Relaxed point defects in PbAsO2Cl (P212121)

Each is one defect in a periodic cell, named by the atoms that it adds and removes. Nearby atoms may have rearranged, and its site needn't be the most stable one. Unless it was free, the lattice is the bulk crystal's, which may come from another functional.

O in place of one Pb atom (As16Cl16O33Pb15, charge +2), loosely relaxed in r2SCAN:
80
Lattice="7.0074 9.985 0 7.0074 -9.985 0 7.0074 0 -11.4489" pbc="T T T"
Pb 13.5 -5.14 -11.403
Cl 14.307 -2.224 -11.423
Pb 9.961 0.113 -11.385
Pb 13.525 5.1 -11.323
As 13.458 -8.767 -11.137
Cl 14.596 7.68 -11.104
As 13.498 1.266 -10.948
O 9.486 2.586 -10.557
O 16.401 2.597 -10.534
O 18.93 0.833 -10.408
O 11.952 0.848 -10.272
O 13.82 -7.397 -9.957
O 15.19 -5.19 -9.706
O 13.794 2.578 -9.692
O 15.175 4.823 -9.612
As 8.402 3.129 -9.192
As 15.412 3.177 -9.085
Pb 16.385 -3.299 -9.048
Pb 9.432 -3.304 -8.914
Cl 11.712 -5.18 -8.744
Cl 11.589 5.034 -8.667
Cl 9.534 -0.174 -8.562
Cl 16.523 -0.141 -8.443
Pb 11.497 -8.222 -8.333
As 12.562 -1.819 -8.053
Pb 11.632 1.715 -8.118
As 12.767 7.987 -7.959
O 6.005 -0.148 -7.77
O 7.353 -2.607 -7.453
O 14.192 -2.483 -7.482
O 12.886 -0.175 -7.538
O 9.103 5.885 -6.863
O 9.15 -4.337 -6.817
O 11.625 -2.371 -6.588
O 6.014 0.355 -6.379
O 11.926 7.631 -6.425
As 14.472 -3.833 -6.285
As 7.653 -3.818 -6.062
Cl 7.522 1.16 -6.027
Cl 13.562 2.67 -5.907
Pb 14.473 0.019 -5.786
Pb 11.077 -4.919 -5.611
Pb 10.914 5.022 -5.621
Cl 9.818 2.367 -5.441
Cl 10.251 -7.647 -5.261
As 10.997 -1.148 -5.339
As 11.062 8.701 -5.186
O 14.815 -2.686 -4.906
O 8.306 -2.582 -4.934
O 12.527 -0.638 -4.65
O 10.453 7.218 -4.357
O 10.817 -2.48 -4.068
O 5.318 -0.927 -4.065
O 9.136 5.102 -3.986
O 9.486 -4.783 -3.907
As 8.883 6.777 -3.525
Pb 8.305 -6.746 -3.353
As 9.18 -3.106 -3.44
Pb 8.046 3.26 -3.14
Cl 6.176 -4.167 -2.925
Cl 5.873 5.068 -2.935
Cl 15.131 0.184 -2.785
Pb 12.865 -1.67 -2.552
Cl 7.974 -0.153 -2.584
As 11.826 1.889 -2.344
Pb 5.89 -1.618 -2.154
As 5.014 1.863 -2.195
O 11.618 0.232 -1.84
O 3.359 2.427 -1.623
O 10.221 2.455 -1.614
O 4.843 0.227 -1.513
O 8.455 -5.863 -1.095
O 8.439 4.263 -1.056
O 12.867 2.442 -0.934
Cl 3.945 -2.605 -0.792
O 5.946 2.501 -0.767
As 3.008 3.795 -0.416
As 9.96 3.791 -0.362
Cl 10.989 -2.622 -0.299
Pb 9.984 -0.013 -0.114

O in place of one Pb atom (As16Cl16O33Pb15, charge +4), loosely relaxed in r2SCAN:
80
Lattice="7.0074 9.985 0 7.0074 -9.985 0 7.0074 0 -11.4489" pbc="T T T"
Pb 13.385 4.918 -11.432
As 13.415 -8.706 -11.119
As 13.42 1.215 -10.896
Cl 14.819 7.502 -10.891
O 9.36 2.584 -10.584
O 16.332 2.612 -10.567
O 18.898 0.844 -10.384
O 11.865 0.896 -10.2
O 13.727 -7.342 -9.917
O 15.136 -5.152 -9.712
O 13.779 2.529 -9.611
O 15.051 4.794 -9.589
As 8.337 3.172 -9.193
Cl 11.284 -4.622 -9.066
As 15.416 3.122 -9.077
Pb 16.393 -3.299 -9.05
Pb 9.043 -3.4 -8.849
Cl 11.579 4.955 -8.679
Cl 9.72 -0.956 -8.558
Cl 16.588 -0.11 -8.38
Pb 11.538 -8.25 -8.309
As 12.678 -1.781 -8.06
Pb 11.773 1.829 -8.007
As 12.607 8.002 -7.924
O 6.004 -0.16 -7.74
O 7.205 -2.7 -7.487
O 14.317 -2.417 -7.46
O 12.957 -0.132 -7.51
O 9.095 -4.229 -6.864
O 9.16 5.893 -6.846
O 11.806 -2.374 -6.559
As 14.53 -3.794 -6.284
O 6.171 0.241 -6.318
O 11.911 7.655 -6.336
Cl 7.677 1.052 -6.116
Cl 13.687 2.731 -6.074
As 7.603 -3.759 -5.987
Pb 14.553 -0.015 -5.779
Pb 11.156 -4.858 -5.566
Pb 10.929 5.032 -5.59
As 11.089 -1.137 -5.395
Cl 9.945 2.331 -5.412
Cl 10.364 -7.605 -5.202
As 10.973 8.706 -5.109
O 8.294 -2.478 -4.968
O 14.842 -2.684 -4.87
O 12.578 -0.602 -4.627
O 10.465 7.206 -4.257
O 10.84 -2.483 -4.136
O 9.426 -4.719 -4.041
O 5.217 -0.827 -4.014
O 9.14 5.074 -3.99
As 9.199 -3.046 -3.485
As 8.876 6.733 -3.478
Pb 8.354 -6.753 -3.408
Pb 8.069 3.184 -3.234
Cl 6.215 -4.12 -2.973
Cl 5.786 5.016 -2.985
Cl 15.186 0.154 -2.719
Pb 12.878 -1.623 -2.574
Cl 7.975 -0.126 -2.616
As 11.811 1.898 -2.355
Pb 5.909 -1.59 -2.172
As 5.025 1.88 -2.157
O 11.621 0.24 -1.837
O 10.177 2.44 -1.664
O 3.356 2.406 -1.594
O 4.89 0.256 -1.435
O 8.474 -5.82 -1.169
O 8.354 4.222 -1.115
O 12.811 2.474 -0.92
Cl 3.966 -2.595 -0.827
O 5.922 2.516 -0.689
As 2.972 3.78 -0.402
As 9.89 3.786 -0.428
Cl 11.119 -2.599 -0.248
Pb 6.524 -5.086 -0.08
Pb 9.986 -0.042 -0.124
Cl 7.321 -2.249 -0.02
Pb 2.98 0.128 -0.008

O in place of one Pb atom (As16Cl16O33Pb15, charge -2), loosely relaxed in r2SCAN:
80
Lattice="7.0074 9.985 0 7.0074 -9.985 0 7.0074 0 -11.4489" pbc="T T T"
Pb 9.983 -0.178 -11.438
Pb 13.458 -4.995 -11.343
Cl 14.586 7.639 -11.221
As 13.463 -8.798 -11.084
Cl 14.541 -2.395 -11.076
As 13.496 1.1 -10.956
O 9.382 2.501 -10.696
O 16.306 2.496 -10.736
O 18.966 0.736 -10.363
O 11.966 0.631 -10.311
O 13.844 -7.554 -9.776
O 15.216 -5.293 -9.701
O 13.826 2.323 -9.655
O 15.143 4.677 -9.702
As 8.458 3.031 -9.173
As 15.476 3.03 -9.196
Pb 16.445 -3.35 -9.019
Pb 9.367 -3.415 -8.931
Cl 11.617 -5.228 -8.741
Cl 11.575 4.687 -8.742
Cl 9.475 -0.276 -8.602
Cl 16.401 -0.205 -8.52
As 12.602 -1.946 -8.057
Pb 11.622 1.62 -8.11
Pb 11.869 -8.448 -8.035
As 12.717 8.012 -8.046
O 5.944 -0.349 -7.571
O 12.901 -0.289 -7.56
O 7.322 -2.714 -7.485
O 14.235 -2.581 -7.504
O 9.098 5.753 -6.86
O 9.162 -4.361 -6.783
O 11.691 -2.477 -6.561
O 11.751 7.439 -6.585
Cl 6.73 2.967 -6.372
As 14.542 -3.84 -6.186
As 7.624 -3.857 -6.103
Cl 13.609 2.621 -6.144
Pb 14.574 -0.038 -5.876
Pb 11.145 -5.112 -5.615
Pb 11.017 5.006 -5.631
Cl 10.015 -7.671 -5.505
As 11.062 -1.186 -5.385
Cl 10.156 2.287 -5.398
As 11.047 8.686 -5.408
O 15.066 -2.568 -4.959
O 8.208 -2.617 -4.895
O 12.59 -0.691 -4.694
O 5.425 -0.755 -4.594
O 10.668 7.305 -4.219
O 10.781 -2.424 -4.053
O 9.239 5.151 -4.073
O 9.508 -4.778 -3.882
Pb 7.966 3.088 -3.587
As 9.179 -3.098 -3.452
O 5.544 2.387 -3.484
As 9.055 6.797 -3.532
Pb 8.171 -6.625 -3.341
Cl 5.935 -4.82 -2.968
Cl 6.023 5.384 -2.993
Cl 15.182 0.222 -2.831
Pb 6.044 -1.586 -2.656
Cl 8.191 0.176 -2.637
Pb 12.918 -1.614 -2.536
As 11.933 1.949 -2.308
As 4.886 1.899 -2.059
O 4.681 0.241 -1.776
O 11.69 0.287 -1.817
O 3.32 2.623 -1.751
O 10.295 2.519 -1.746
O 8.32 4.139 -1.223
O 8.393 -5.763 -1.117
O 5.855 -7.508 -0.805
O 5.832 2.445 -0.68
As 9.851 3.782 -0.504
As 9.903 -6.145 -0.367
Cl 4.065 -2.674 -0.375
Cl 11.051 -2.658 -0.392
Pb 10.026 0.002 -0.105
Pb 6.526 5.036 -0.03

O in place of one Pb atom (As16Cl16O33Pb15, charge -4), loosely relaxed in r2SCAN:
80
Lattice="7.0074 9.985 0 7.0074 -9.985 0 7.0074 0 -11.4489" pbc="T T T"
Pb 13.433 -4.885 -11.319
As 13.531 1.318 -11.202
Cl 14.494 7.725 -11.202
As 13.572 -8.756 -11.003
Cl 14.475 -2.272 -11.014
O 11.985 0.881 -10.51
O 16.484 2.669 -10.477
O 19.035 0.739 -10.378
O 9.331 2.711 -10.442
O 13.831 2.559 -9.864
O 13.745 -7.42 -9.747
O 15.092 4.848 -9.588
O 15.017 -5.117 -9.505
As 15.391 3.192 -9.121
Pb 9.28 -3.232 -8.974
As 8.321 3.205 -9.026
Pb 16.401 -3.315 -8.938
Cl 11.503 -5.08 -8.721
Cl 11.555 4.842 -8.722
Cl 9.458 -0.102 -8.586
Cl 16.353 -0.179 -8.425
Pb 11.613 1.676 -8.298
Pb 11.605 -8.301 -8.227
As 12.605 -1.923 -8.043
As 12.625 8.199 -7.927
O 12.847 -0.249 -7.589
O 7.239 -2.465 -7.353
O 5.811 -0.138 -7.422
O 14.213 -2.501 -7.35
O 9.07 -4.208 -6.793
O 9.086 5.755 -6.798
O 11.581 -2.443 -6.624
O 11.652 7.575 -6.498
Cl 6.438 2.947 -6.403
As 7.52 -3.79 -6.108
As 14.575 -3.797 -6.056
Cl 13.525 2.595 -6.059
Pb 14.496 -0.036 -5.853
Pb 11.016 -5.03 -5.598
Cl 10.032 2.325 -5.624
Pb 10.986 4.89 -5.567
Cl 10.016 -7.705 -5.457
As 10.983 -1.273 -5.325
Pb 7.463 0.591 -5.277
As 11.048 8.816 -5.275
O 15.183 -2.539 -4.885
O 8.075 -2.671 -4.783
O 12.531 -0.825 -4.662
O 5.564 -0.71 -4.593
O 10.72 -2.668 -4.156
O 9.458 5.253 -3.961
O 10.752 7.599 -3.951
O 9.37 -4.914 -3.924
As 9.119 -3.244 -3.395
O 6.839 1.587 -3.373
As 9.146 6.826 -3.396
Pb 8.167 -6.756 -3.064
Cl 5.936 5.249 -3.026
Cl 5.863 -4.844 -2.926
Cl 15.15 0.084 -2.879
Cl 8.85 -0.427 -2.751
As 5.355 1.978 -2.644
Pb 12.923 -1.779 -2.467
Pb 5.961 -1.603 -2.462
As 11.935 1.862 -2.226
O 4.91 0.347 -1.908
O 11.829 0.186 -1.729
O 2.86 2.473 -1.503
O 10.374 2.292 -1.417
O 8.35 -5.511 -0.989
O 8.557 4.312 -1.025
O 6.044 -7.565 -0.867
O 5.986 2.569 -0.93
Cl 4.04 -2.598 -0.457
As 9.879 -6.164 -0.38
Cl 10.981 -2.661 -0.382
Pb 3.115 0.295 -0.402
As 10.041 3.804 -0.39
Pb 10.039 0.026 -0.146
Pb 6.58 4.918 -0.141

O in place of one Pb atom (As16Cl16O33Pb15, charge +1, atomic moments summing to 0.9 μB), loosely relaxed in r2SCAN:
80
Lattice="7.0074 9.985 0 7.0074 -9.985 0 7.0074 0 -11.4489" pbc="T T T"
Pb 13.522 -5.041 -11.401
Pb 13.504 5.076 -11.322
Cl 14.478 -2.299 -11.186
As 13.468 -8.753 -11.134
Cl 14.537 7.678 -11.062
As 13.503 1.24 -10.987
O 9.475 2.576 -10.565
O 16.42 2.6 -10.527
O 18.928 0.848 -10.432
O 11.963 0.814 -10.303
O 13.818 -7.4 -9.933
O 15.209 -5.197 -9.677
O 13.799 2.546 -9.719
O 15.158 4.808 -9.609
As 8.411 3.116 -9.189
As 15.403 3.159 -9.092
Pb 16.389 -3.292 -9.034
Pb 9.418 -3.301 -8.943
Cl 11.703 -5.165 -8.7
Cl 11.634 4.99 -8.661
Cl 9.558 -0.222 -8.57
Pb 11.486 -8.2 -8.367
Cl 16.505 -0.126 -8.447
Pb 11.627 1.694 -8.158
As 12.572 -1.842 -8.035
As 12.745 7.995 -8.006
O 6.016 -0.143 -7.846
O 7.324 -2.596 -7.473
O 12.89 -0.189 -7.541
O 14.198 -2.49 -7.434
O 9.126 -4.294 -6.801
O 9.11 5.866 -6.827
O 11.62 -2.37 -6.567
O 6.018 0.374 -6.458
O 11.883 7.66 -6.48
As 14.493 -3.838 -6.237
As 7.602 -3.81 -6.086
Cl 7.527 1.163 -6.09
Cl 13.547 2.653 -5.96
Pb 14.474 0.026 -5.786
Pb 11.038 -4.919 -5.59
Pb 10.956 5.011 -5.586
Cl 9.831 2.372 -5.44
Cl 10.217 -7.608 -5.344
As 10.982 -1.13 -5.346
As 11.034 8.73 -5.223
O 14.857 -2.684 -4.864
O 8.187 -2.572 -4.913
O 12.514 -0.641 -4.648
O 10.511 7.238 -4.333
O 5.289 -0.816 -4.165
O 10.74 -2.44 -4.063
O 9.431 -4.747 -3.894
O 9.193 5.109 -3.947
As 8.945 6.784 -3.494
As 9.109 -3.07 -3.442
Pb 8.207 -6.664 -3.295
Pb 8.071 3.247 -3.123
Cl 6.037 -4.665 -2.959
Cl 5.882 5.093 -2.933
Cl 15.119 0.165 -2.785
Cl 8.115 0.035 -2.561
Pb 12.86 -1.657 -2.545
As 11.85 1.907 -2.34
Pb 5.973 -1.632 -2.249
As 4.989 1.865 -2.216
O 11.63 0.247 -1.835
O 4.81 0.235 -1.578
O 3.347 2.454 -1.625
O 10.251 2.495 -1.616
O 8.472 -5.815 -1.08
O 8.442 4.261 -1.041
O 5.893 -7.531 -0.94
O 5.95 2.488 -0.786
Cl 4.003 -2.645 -0.53
As 3.019 3.79 -0.401
As 9.972 3.809 -0.352
Cl 10.998 -2.634 -0.325
Pb 9.958 -0.029 -0.151
Pb 2.994 0.033 -0.003

O in place of one Pb atom (As16Cl16O33Pb15, charge +3, atomic moments summing to 0.8 μB), loosely relaxed in r2SCAN:
80
Lattice="7.0074 9.985 0 7.0074 -9.985 0 7.0074 0 -11.4489" pbc="T T T"
Cl 14.32 -2.223 -11.432
Pb 9.977 0.111 -11.406
Pb 13.471 5.026 -11.366
As 13.428 -8.749 -11.131
Cl 14.688 7.625 -11.01
As 13.477 1.265 -10.938
O 9.425 2.563 -10.581
O 16.369 2.604 -10.55
O 18.902 0.841 -10.401
O 11.931 0.87 -10.253
O 13.776 -7.382 -9.943
O 15.171 -5.194 -9.71
O 13.786 2.566 -9.661
O 15.127 4.824 -9.62
As 8.375 3.125 -9.198
As 15.41 3.171 -9.086
Pb 16.389 -3.319 -9.05
Pb 9.301 -3.318 -8.904
Cl 11.566 -5.048 -8.834
Cl 11.581 4.979 -8.671
Cl 9.626 -0.395 -8.538
Cl 16.55 -0.133 -8.421
Pb 11.495 -8.217 -8.333
As 12.594 -1.828 -8.052
Pb 11.662 1.703 -8.078
As 12.701 8.004 -7.935
O 5.99 -0.142 -7.759
O 7.301 -2.621 -7.453
O 14.226 -2.486 -7.479
O 12.924 -0.182 -7.532
O 9.121 5.871 -6.86
O 9.12 -4.291 -6.842
O 11.676 -2.381 -6.57
O 6.064 0.338 -6.355
O 11.919 7.645 -6.383
As 14.493 -3.833 -6.279
Cl 7.575 1.126 -6.057
As 7.646 -3.759 -6.033
Cl 13.597 2.675 -6.002
Pb 14.516 0 -5.792
Pb 11.114 -4.9 -5.592
Pb 10.921 5.011 -5.612
Cl 9.874 2.344 -5.429
Cl 10.286 -7.623 -5.254
As 11.035 -1.147 -5.348
As 11.021 8.701 -5.144
O 14.84 -2.688 -4.901
O 8.32 -2.522 -4.942
O 12.557 -0.638 -4.638
O 10.465 7.206 -4.31
O 10.831 -2.473 -4.074
O 9.469 -4.755 -3.957
O 5.272 -0.882 -4.036
O 9.14 5.085 -3.992
As 8.884 6.753 -3.507
Pb 8.321 -6.746 -3.371
As 9.198 -3.086 -3.442
Pb 8.054 3.232 -3.176
Cl 6.206 -4.134 -2.951
Cl 5.849 5.06 -2.962
Cl 15.156 0.182 -2.768
Pb 12.883 -1.64 -2.553
Cl 7.979 -0.141 -2.608
As 11.816 1.895 -2.349
As 5.018 1.879 -2.186
Pb 5.897 -1.603 -2.149
O 11.619 0.236 -1.842
O 3.355 2.432 -1.63
O 10.201 2.447 -1.631
O 4.868 0.25 -1.48
O 8.457 -5.845 -1.126
O 8.403 4.246 -1.081
O 12.844 2.455 -0.929
Cl 3.961 -2.602 -0.789
O 5.926 2.527 -0.738
As 2.987 3.784 -0.41
As 9.931 3.79 -0.387
Cl 11.042 -2.61 -0.283
Pb 9.975 -0.023 -0.121
Pb 6.496 -5.114 0

O in place of one Pb atom (As16Cl16O33Pb15, charge -1, atomic moments summing to 0.9 μB), loosely relaxed in r2SCAN:
80
Lattice="7.0074 9.985 0 7.0074 -9.985 0 7.0074 0 -11.4489" pbc="T T T"
Pb 13.487 -4.997 -11.357
Pb 9.975 -0.178 -11.446
Cl 14.564 7.618 -11.208
As 13.465 -8.782 -11.07
Cl 14.565 -2.386 -11.069
As 13.49 1.094 -10.953
O 9.399 2.498 -10.691
O 16.297 2.493 -10.726
O 11.947 0.644 -10.322
O 18.974 0.762 -10.312
O 13.858 -7.537 -9.779
O 15.235 -5.283 -9.706
O 13.806 2.345 -9.677
O 15.122 4.683 -9.731
As 8.48 3.043 -9.179
As 15.453 3.042 -9.197
Pb 9.356 -3.415 -9.002
Pb 16.465 -3.357 -9.022
Cl 11.526 -5.316 -8.785
Cl 11.586 4.705 -8.756
Cl 9.487 -0.303 -8.601
Cl 16.497 -0.19 -8.469
Pb 11.614 1.603 -8.119
Pb 11.86 -8.425 -8.043
As 12.608 -1.96 -8.048
As 12.706 8.087 -8.005
O 12.914 -0.301 -7.569
O 7.294 -2.666 -7.514
O 14.243 -2.602 -7.497
O 5.977 -0.28 -7.473
O 9.125 5.735 -6.865
O 9.129 -4.33 -6.839
O 11.76 7.486 -6.564
O 11.702 -2.48 -6.545
Cl 6.643 2.988 -6.444
As 14.583 -3.839 -6.181
As 7.611 -3.817 -6.133
Cl 13.564 2.621 -6.096
Pb 14.563 -0.017 -5.851
Pb 11.12 -5.072 -5.666
Cl 10.024 -7.65 -5.637
Pb 11.033 4.964 -5.62
As 11.063 -1.182 -5.381
Cl 10.075 2.319 -5.45
As 11.087 8.707 -5.337
O 15.112 -2.563 -4.977
O 8.231 -2.596 -4.935
O 12.586 -0.687 -4.679
O 5.5 -0.798 -4.543
O 10.69 7.316 -4.178
O 9.262 5.153 -4.051
O 10.773 -2.413 -4.045
O 9.504 -4.77 -3.916
As 9.168 -3.095 -3.474
O 5.522 2.354 -3.508
Pb 7.934 3.123 -3.527
As 9.072 6.802 -3.52
Pb 8.179 -6.625 -3.371
Cl 5.985 -4.832 -2.984
Cl 6.015 5.37 -3.034
Cl 15.154 0.236 -2.82
Pb 6.071 -1.621 -2.576
Cl 8.177 0.195 -2.571
Pb 12.914 -1.62 -2.519
As 11.927 1.934 -2.29
As 4.886 1.856 -2.074
O 4.677 0.199 -1.784
O 11.695 0.276 -1.773
O 10.289 2.491 -1.727
O 3.313 2.563 -1.749
O 8.303 4.107 -1.239
O 8.404 -5.797 -1.136
O 5.843 -7.504 -0.788
O 5.85 2.413 -0.715
As 9.836 3.768 -0.505
As 9.921 -6.176 -0.395
Cl 4.068 -2.68 -0.357
Cl 11.042 -2.662 -0.388
Pb 10.009 -0.006 -0.088
Pb 6.497 5.015 -0.034

O in place of one Pb atom (As16Cl16O33Pb15, charge -3, atomic moments summing to 0.8 μB), loosely relaxed in r2SCAN:
80
Lattice="7.0074 9.985 0 7.0074 -9.985 0 7.0074 0 -11.4489" pbc="T T T"
Pb 13.497 -4.951 -11.345
Cl 14.494 7.719 -11.204
As 13.579 -8.789 -11.053
As 13.56 1.255 -11.099
Cl 14.467 -2.322 -11.048
O 9.403 2.652 -10.573
O 16.486 2.668 -10.475
O 19.045 0.748 -10.39
O 12.015 0.804 -10.442
O 13.812 -7.432 -9.829
O 13.84 2.53 -9.816
O 15.119 -5.163 -9.584
O 15.091 4.842 -9.566
As 8.408 3.154 -9.125
As 15.418 3.192 -9.105
Pb 9.303 -3.243 -8.951
Pb 16.414 -3.307 -8.942
Cl 11.532 -5.063 -8.754
Cl 11.573 4.828 -8.724
Cl 9.461 -0.081 -8.606
Cl 16.37 -0.159 -8.426
Pb 11.614 -8.274 -8.251
Pb 11.649 1.686 -8.221
As 12.61 -1.905 -8.032
As 12.625 8.228 -7.918
O 12.862 -0.237 -7.557
O 7.233 -2.438 -7.353
O 5.822 -0.106 -7.397
O 14.208 -2.499 -7.337
O 9.072 -4.176 -6.781
O 9.078 5.758 -6.795
O 11.568 -2.416 -6.618
Cl 6.515 2.993 -6.533
O 11.653 7.597 -6.494
As 7.515 -3.766 -6.109
As 14.566 -3.803 -6.054
Cl 13.582 2.608 -6.049
Pb 14.517 -0.054 -5.829
Pb 11.055 -4.993 -5.587
Cl 10.019 2.288 -5.631
Pb 10.969 4.89 -5.564
Cl 10.154 -7.692 -5.326
As 10.99 -1.224 -5.333
Pb 7.335 0.609 -5.346
As 11.014 8.808 -5.265
O 15.157 -2.553 -4.859
O 8.054 -2.618 -4.792
O 12.54 -0.801 -4.661
O 5.52 -0.696 -4.566
O 10.701 -2.59 -4.136
O 9.342 -4.851 -3.962
O 9.434 5.231 -3.954
O 10.742 7.573 -3.951
O 6.591 1.806 -3.476
As 9.098 -3.192 -3.414
As 9.136 6.805 -3.387
Pb 8.218 -6.75 -3.147
Cl 5.716 5.155 -2.96
Cl 5.925 -4.866 -2.94
Cl 15.141 0.077 -2.811
Cl 8.573 -0.295 -2.687
Pb 12.892 -1.785 -2.483
Pb 5.937 -1.706 -2.492
As 5.254 1.952 -2.441
As 11.904 1.84 -2.255
O 4.885 0.317 -1.884
O 11.771 0.159 -1.773
O 3.134 2.505 -1.608
O 10.358 2.279 -1.42
O 8.428 -5.611 -1.053
O 8.52 4.281 -1.021
O 6.042 -7.606 -0.913
O 5.975 2.513 -0.862
Cl 10.979 -2.641 -0.387
Cl 4.01 -2.549 -0.42
As 2.977 3.833 -0.43
As 10.024 3.8 -0.405
Pb 3.094 0.222 -0.278
Pb 10.028 0.028 -0.137
Pb 6.6 4.975 -0.072

O in place of one As atom (As15Cl16O33Pb16, charge +1), loosely relaxed in r2SCAN:
80
Lattice="7.0074 9.985 0 7.0074 -9.985 0 7.0074 0 -11.4489" pbc="T T T"
Pb 10.061 -0.247 -11.359
Pb 13.532 5.024 -11.336
As 13.381 -8.849 -11.123
Cl 14.448 -2.505 -11.082
Cl 14.544 7.647 -11.108
As 13.568 1.117 -10.823
O 16.257 2.524 -10.646
O 18.817 1.011 -10.373
O 11.934 0.838 -10.293
O 15.751 -6.173 -10.011
O 13.767 -7.441 -9.822
O 13.826 2.428 -9.57
O 15.172 4.744 -9.593
O 8.108 2.674 -9.34
Pb 16.484 -3.283 -9.067
As 15.467 3.095 -9.094
Pb 9.416 -3.349 -8.948
Cl 11.658 -5.169 -8.701
Cl 11.739 4.947 -8.685
Cl 16.547 -0.425 -8.528
Cl 9.457 -0.144 -8.419
Pb 11.636 -8.288 -8.104
Pb 11.622 1.734 -8.095
As 12.58 -1.851 -8.025
As 12.664 8.123 -8.04
O 5.928 -0.19 -7.577
O 12.839 -0.194 -7.511
O 7.276 -2.481 -7.423
O 14.204 -2.461 -7.412
O 9.101 5.816 -6.895
O 9.096 -4.23 -6.805
O 11.612 -2.417 -6.576
O 11.714 7.601 -6.556
As 14.571 -3.766 -6.171
As 7.557 -3.757 -6.13
Cl 6.484 2.663 -6.005
Cl 13.55 2.729 -5.968
Pb 14.532 -0.051 -5.801
Pb 7.564 0.098 -5.845
Pb 11.01 5.037 -5.692
Pb 11.04 -4.966 -5.595
Cl 10.021 2.393 -5.398
As 11.063 8.845 -5.376
Cl 10.013 -7.613 -5.294
As 11.04 -1.199 -5.323
O 8.118 -2.51 -4.899
O 15.157 -2.517 -4.95
O 12.585 -0.777 -4.636
O 5.562 -0.636 -4.649
O 10.719 -2.523 -4.082
O 10.737 7.574 -4.088
O 9.286 -4.74 -3.987
O 9.375 5.285 -3.975
Pb 7.995 -6.624 -3.484
As 9.115 6.943 -3.473
As 9.079 -3.078 -3.446
Pb 8.164 3.393 -3.245
Cl 5.997 5.251 -2.975
Cl 5.911 -4.699 -2.942
Cl 15.087 0.144 -2.903
Cl 8.136 0.159 -2.776
Pb 12.912 -1.659 -2.458
Pb 5.822 -1.412 -2.492
As 11.883 1.882 -2.328
As 4.916 2.197 -1.875
O 11.654 0.23 -1.791
O 4.523 0.52 -1.656
O 10.272 2.48 -1.656
O 8.426 -5.61 -1.18
O 8.529 4.36 -1.092
O 5.927 -7.567 -0.928
O 6.312 2.322 -0.767
Cl 4.04 -3.01 -0.482
O 3.945 3.28 -0.515
As 9.973 3.751 -0.359
O 1.75 1.689 -0.327
As 9.263 -6.713 -0.243
Cl 11.025 -2.621 -0.215
Pb 6.148 -4.912 -0.079
Pb 9.962 0.015 -0.107

O in place of one As atom (As15Cl16O33Pb16, charge +3), loosely relaxed in r2SCAN:
80
Lattice="7.0074 9.985 0 7.0074 -9.985 0 7.0074 0 -11.4489" pbc="T T T"
Pb 13.401 -5.068 -11.429
As 13.471 -8.832 -11.003
As 13.401 1.247 -11.033
Cl 14.852 -2.51 -10.896
O 16.321 2.535 -10.64
O 9.254 2.661 -10.563
O 18.922 0.712 -10.374
O 11.881 0.79 -10.314
O 13.731 2.542 -9.774
O 13.715 -7.555 -9.693
O 15.106 4.778 -9.713
O 14.84 -5.221 -9.483
As 15.37 3.126 -9.173
As 8.305 3.1 -9.063
Pb 9.368 -3.356 -8.998
Cl 11.469 -5.213 -8.754
Cl 10.978 5.309 -8.767
Pb 15.659 -3.342 -8.572
Cl 16.649 -0.769 -8.496
Cl 9.333 -0.094 -8.503
Pb 11.506 1.727 -8.154
Pb 11.69 -8.346 -8.128
As 12.389 -1.807 -8.063
As 12.635 8.064 -7.989
O 7.293 -2.541 -7.452
O 14.032 -2.227 -7.55
O 5.906 -0.255 -7.488
O 12.562 -0.17 -7.378
O 9.106 -4.3 -6.886
O 11.526 -2.464 -6.55
O 9.032 5.822 -6.515
O 11.816 7.509 -6.442
As 7.588 -3.808 -6.17
Cl 6.583 2.709 -6.205
Cl 13.553 2.621 -6.101
Pb 14.484 -0.198 -5.963
Pb 7.58 0.032 -5.833
Pb 11.043 -5.009 -5.732
O 8.037 6.115 -5.62
Pb 11.386 4.909 -5.467
Cl 10.072 -7.697 -5.411
As 4.163 -1.197 -5.301
As 11.018 -1.245 -5.306
Cl 10.14 2.346 -5.235
O 8.193 -2.571 -4.965
O 8.382 7.29 -4.888
O 5.662 -0.646 -4.6
O 12.618 -0.955 -4.543
O 9.397 -4.78 -3.961
O 10.681 -2.458 -3.997
O 10.945 7.551 -3.943
O 9.764 5.183 -3.745
As 9.054 -3.136 -3.451
Pb 8.228 3.401 -3.459
Pb 8.214 -6.683 -3.324
As 9.41 6.816 -3.285
Cl 5.997 -4.822 -3.074
Cl 6.229 5.795 -3.067
Cl 14.959 -0.133 -2.833
Cl 8.109 0.397 -2.751
Pb 12.796 -1.642 -2.466
Pb 5.969 -1.524 -2.463
As 11.984 1.924 -2.287
As 4.843 1.98 -2.269
O 11.739 0.211 -1.827
O 4.646 0.303 -1.818
O 10.34 2.406 -1.632
O 3.195 2.499 -1.613
O 8.412 4.154 -1.174
O 8.368 -5.692 -1.092
O 5.917 -7.57 -0.802
Cl 11.054 -2.587 -0.826
O 5.79 2.506 -0.785
As 9.879 -6.142 -0.366
As 9.931 3.753 -0.423
Cl 4.073 -2.593 -0.311
Cl 7.369 7.761 -0.301
Pb 3 0.011 -0.073
Pb 9.982 0.084 -0.119
Pb 6.512 4.942 -0.03
